Relaxed structures: Lu4P2S3

In Lu4P2S3, one P atom in 6 (site 2 of 2) was replaced by Si or Ge. All runs used one cell of 27 atoms, in which the atoms and the lattice relaxed.

Lu4P2S3 (P-6m2), relaxed in PBE (GPAW):
{"group": "P-6m2", "cell": {"a": 8.06, "c": 3.736}, "sites": [["Lu", "1c", "1/3", "2/3", 0], ["Lu", "3k", 0.3229, 0.1614, 0.5], ["P", "1a", 0, 0, 0], ["P", "1e", "2/3", "1/3", 0], ["S", "3k", 0.201, 0.4019, 0.5]]}

Lu4P2S3 (P-6m2), relaxed in r2SCAN+rVV10 (VASP):
{"group": "P-6m2", "cell": {"a": 8.017, "c": 3.718}, "sites": [["Lu", "1c", "1/3", "2/3", 0], ["Lu", "3k", 0.3226, 0.1613, 0.5], ["P", "1a", 0, 0, 0], ["P", "1e", "2/3", "1/3", 0], ["S", "3k", 0.2011, 0.4022, 0.5]]}

Si substituting for P (site 2 of 2) in Lu4P2S3 (P-6m2), 1 in 6, spin-polarized, relaxed in PBE (GPAW):
{"group": "R32", "cell": {"a": 14.104, "c": 11.092}, "sites": [["Lu", "9d", 0, 0.6694, 0], ["Lu", "9e", 0, 0.1737, 0.5], ["Lu", "18f", 0.001, 0.1771, 0.1661], ["P", "6c", 0, 0, 0.3294], ["P", "9d", 0, 0.3345, 0], ["S", "9e", 0, 0.5335, 0.5], ["S", "18f", 0.0018, 0.5354, 0.1645], ["Si", "3a", 0, 0, 0]]}

Si substituting for P (site 2 of 2) in Lu4P2S3 (P-6m2), 1 in 6, spin-polarized, relaxed in r2SCAN+rVV10 (VASP):
{"group": "R32", "cell": {"a": 14.027, "c": 11.037}, "sites": [["Lu", "9d", 0, 0.1735, 0], ["Lu", "9e", 0, 0.6688, 0.5], ["Lu", "18f", 0.0007, 0.1772, 0.6661], ["P", "6c", 0, 0, 0.1708], ["P", "9e", 0, 0.3346, 0.5], ["S", "9d", 0, 0.5339, 0], ["S", "18f", 0.0018, 0.5354, 0.665], ["Si", "3b", 0, 0, 0.5]]}

Ge substituting for P (site 2 of 2) in Lu4P2S3 (P-6m2), 1 in 6, spin-polarized, relaxed in PBE (GPAW):
{"group": "R32", "cell": {"a": 14.118, "c": 11.101}, "sites": [["Ge", "3a", 0, 0, 0], ["Lu", "9d", 0, 0.6694, 0], ["Lu", "9e", 0, 0.1728, 0.5], ["Lu", "18f", 0.0012, 0.1785, 0.1667], ["P", "6c", 0, 0, 0.3291], ["P", "9d", 0, 0.3347, 0], ["S", "9e", 0, 0.5337, 0.5], ["S", "18f", 0.0024, 0.5357, 0.1646]]}

Ge substituting for P (site 2 of 2) in Lu4P2S3 (P-6m2), 1 in 6, spin-polarized, relaxed in r2SCAN+rVV10 (VASP):
{"group": "R32", "cell": {"a": 14.032, "c": 11.041}, "sites": [["Ge", "3a", 0, 0, 0], ["Lu", "9d", 0, 0.6685, 0], ["Lu", "9e", 0, 0.1729, 0.5], ["Lu", "18f", 0.0008, 0.1779, 0.1664], ["P", "6c", 0, 0, 0.329], ["P", "9d", 0, 0.3347, 0], ["S", "9e", 0, 0.5341, 0.5], ["S", "18f", 0.0021, 0.5355, 0.1652]]}
